Relaxed point defects in Zr2GaAl3 (P63/mmc)

Each is one defect in a periodic cell, named by the atoms that it adds and removes. Nearby atoms may have rearranged, and its site needn't be the most stable one. Unless it was free, the lattice is the bulk crystal's, which may come from another functional.

One Zr vacancy (Al24Ga8Zr15), relaxed in r2SCAN:
47
Lattice="-5.2612 0 8.7063 -5.2612 0 -8.7063 5.2612 -9.1127 0" pbc="T T T"
Al -1.356 -8.359 -6.519
Al -2.65 -6.112 -6.523
Al -3.983 -3.775 -6.531
Al -5.261 -1.56 -6.525
Zr 0 -6.083 -5.02
Zr -2.631 -1.514 -4.922
Ga -2.63 -4.551 -4.363
Ga -5.261 -0.002 -4.347
Zr -2.626 -7.589 -3.753
Zr -5.261 -3.043 -3.744
Al 0 -7.55 -2.17
Al -3.967 -5.328 -2.227
Al -1.276 -5.327 -2.196
Al 1.276 -5.327 -2.196
Al -2.62 -3 -2.182
Al -6.614 -0.781 -2.16
Al -3.909 -0.781 -2.16
Al -1.346 -0.787 -2.182
Zr -2.695 -7.556 -0.564
Zr 2.695 -7.556 -0.564
Zr -5.261 -3.119 -0.559
Zr 0 -3.041 -0.593
Ga -2.586 -4.533 -0.005
Ga 2.586 -4.533 -0.005
Ga 0 -0.053 -0.005
Ga -5.261 0 0.009
Zr 0 -6.069 0.586
Zr -7.896 -1.519 0.587
Zr -2.626 -1.519 0.587
Al -3.905 -8.359 2.188
Al -1.35 -8.335 2.185
Al 1.35 -8.335 2.185
Al -2.611 -6.112 2.183
Al -6.559 -3.755 2.188
Al -3.964 -3.755 2.188
Al -1.279 -3.775 2.175
Al -5.261 -1.557 2.191
Zr 0 -6.079 3.757
Zr -2.63 -1.514 3.784
Ga -2.632 -4.551 4.343
Ga -5.261 -0.005 4.356
Zr -5.261 -3.044 4.91
Zr -2.635 -7.589 4.953
Al 0 -7.567 6.478
Al -1.294 -5.328 6.479
Al -2.641 -3 6.525
Al -3.916 -0.787 6.524

One Ga vacancy (Al24Ga7Zr16, net moment 1.8 μB), relaxed in r2SCAN:
47
Lattice="-5.2612 0 8.7063 -5.2612 0 -8.7063 5.2612 -9.1127 0" pbc="T T T"
Al -1.322 -8.352 -6.75
Al -5.261 -1.522 -6.743
Al -2.623 -6.125 -6.518
Al -3.981 -3.764 -6.517
Zr 0 -6.083 -4.951
Zr -2.63 -1.512 -4.935
Ga -5.261 -0.005 -4.459
Ga -2.642 -4.556 -4.353
Zr -2.63 -7.6 -3.771
Zr -5.261 -3.028 -3.785
Al 0 -7.567 -2.214
Al -3.981 -5.348 -2.189
Al -1.283 -5.338 -2.19
Al 1.283 -5.338 -2.19
Al -2.623 -2.987 -2.188
Al -6.614 -0.771 -2.211
Al -3.908 -0.771 -2.211
Al -1.322 -0.76 -1.956
Zr -2.567 -7.561 -0.597
Zr 2.567 -7.561 -0.597
Zr 0 -3.107 -0.592
Zr -5.261 -3.033 -0.594
Ga -2.631 -4.556 0
Ga 2.631 -4.556 0
Ga -5.261 0 0
Zr 0 -6.08 0.594
Zr -5.261 -6.006 0.592
Zr -7.828 -1.552 0.597
Zr -2.694 -1.552 0.597
Al -3.94 -8.352 1.956
Al -1.353 -8.342 2.211
Al 1.353 -8.342 2.211
Al -2.638 -6.125 2.188
Al -6.545 -3.775 2.19
Al -3.978 -3.775 2.19
Al -1.28 -3.764 2.189
Al -5.261 -1.545 2.214
Zr 0 -6.084 3.785
Zr -2.632 -1.512 3.771
Ga -2.619 -4.556 4.353
Ga 0 -9.108 4.459
Zr -2.632 -7.6 4.935
Zr -5.261 -3.03 4.951
Al -1.28 -5.348 6.517
Al -2.638 -2.987 6.518
Al 0 -7.591 6.743
Al -3.94 -0.76 6.75

One Al vacancy (Al23Ga8Zr16, net moment 2 μB), relaxed in r2SCAN:
47
Lattice="-5.2612 0 8.7063 -5.2612 0 -8.7063 5.2612 -9.1127 0" pbc="T T T"
Al -1.343 -8.327 -6.53
Al -2.631 -6.098 -6.53
Al -3.977 -3.758 -6.53
Al -5.258 -1.543 -6.53
Zr -0.051 -6.062 -4.921
Zr -2.631 -1.495 -4.94
Ga 0.022 -9.103 -4.373
Ga -2.631 -4.53 -4.335
Zr -2.631 -7.594 -3.761
Zr -5.247 -3.03 -3.762
Al 0 -7.555 -2.177
Al -3.979 -5.331 -2.154
Al -1.283 -5.331 -2.154
Al 1.283 -5.331 -2.199
Al -6.609 -0.78 -2.184
Al -3.914 -0.78 -2.169
Al -1.348 -0.78 -2.169
Al -2.631 -3.015 -2.096
Zr -2.631 -7.609 -0.613
Zr 2.631 -7.594 -0.592
Zr -5.275 -3.03 -0.591
Zr 0.014 -3.03 -0.591
Ga -5.239 -9.103 0.02
Ga -0.022 -9.103 0.02
Ga -7.892 -4.53 -0.018
Ga -2.631 -4.73 0.12
Zr -5.312 -6.062 0.568
Zr 0.051 -6.062 0.568
Zr -7.892 -1.495 0.587
Zr -2.631 -1.523 0.598
Al 1.343 -8.327 2.177
Al -3.882 -8.108 2.177
Al -1.38 -8.108 2.177
Al -3.976 -3.852 2.177
Al -1.286 -3.852 2.177
Al -6.545 -3.758 2.177
Al -5.264 -1.543 2.177
Zr 0.051 -6.062 3.785
Zr -2.631 -1.523 3.755
Ga -2.631 -4.73 4.233
Ga -0.022 -9.103 4.333
Zr -5.275 -3.03 4.945
Zr -2.631 -7.609 4.966
Al -2.631 -3.015 6.449
Al 0 -7.555 6.53
Al -1.283 -5.331 6.507
Al -3.914 -0.78 6.522
